Relaxed crystal structures

La3SiBr3 (Pm-3m), relaxed in r2SCAN+rVV10:
{"group": "Pm-3m", "cell": {"a": 6.085}, "sites": [["Si", "1a", 0, 0, 0], ["La", "3d", 0.5, 0, 0], ["Br", "3c", 0, 0.5, 0.5]]}

La3AsBr3 (Pm-3m), relaxed in r2SCAN+rVV10:
{"group": "Pm-3m", "cell": {"a": 6.067}, "sites": [["As", "1a", 0, 0, 0], ["La", "3d", 0.5, 0, 0], ["Br", "3c", 0, 0.5, 0.5]]}

Y3AlBr3 (Pm-3m), relaxed in r2SCAN+rVV10:
{"group": "Pm-3m", "cell": {"a": 5.808}, "sites": [["Al", "1a", 0, 0, 0], ["Y", "3d", 0.5, 0, 0], ["Br", "3c", 0, 0.5, 0.5]]}

Ca3SiBr3 (Pm-3m), relaxed in PBEsol:
{"group": "Pm-3m", "cell": {"a": 5.883}, "sites": [["Si", "1a", 0, 0, 0], ["Ca", "3d", 0.5, 0, 0], ["Br", "3c", 0, 0.5, 0.5]]}

Sc3AlBr3 (Pm-3m), relaxed in PBEsol:
{"group": "Pm-3m", "cell": {"a": 5.457}, "sites": [["Al", "1a", 0, 0, 0], ["Sc", "3d", 0.5, 0, 0], ["Br", "3c", 0, 0.5, 0.5]]}

Sc3GaBr3 (Pm-3m), relaxed in r2SCAN+rVV10:
{"group": "Pm-3m", "cell": {"a": 5.456}, "sites": [["Ga", "1a", 0, 0, 0], ["Sc", "3d", 0.5, 0, 0], ["Br", "3c", 0, 0.5, 0.5]]}

AlTh3Br3 (Pm-3m), relaxed in PBEsol:
{"group": "Pm-3m", "cell": {"a": 5.939}, "sites": [["Al", "1a", 0, 0, 0], ["Th", "3d", 0.5, 0, 0], ["Br", "3c", 0, 0.5, 0.5]]}

Y3GaBr3 (Pm-3m), relaxed in r2SCAN+rVV10:
{"group": "Pm-3m", "cell": {"a": 5.764}, "sites": [["Ga", "1a", 0, 0, 0], ["Y", "3d", 0.5, 0, 0], ["Br", "3c", 0, 0.5, 0.5]]}

Y3InBr3 (Pm-3m), relaxed in r2SCAN+rVV10:
{"group": "Pm-3m", "cell": {"a": 5.897}, "sites": [["In", "1a", 0, 0, 0], ["Y", "3d", 0.5, 0, 0], ["Br", "3c", 0, 0.5, 0.5]]}
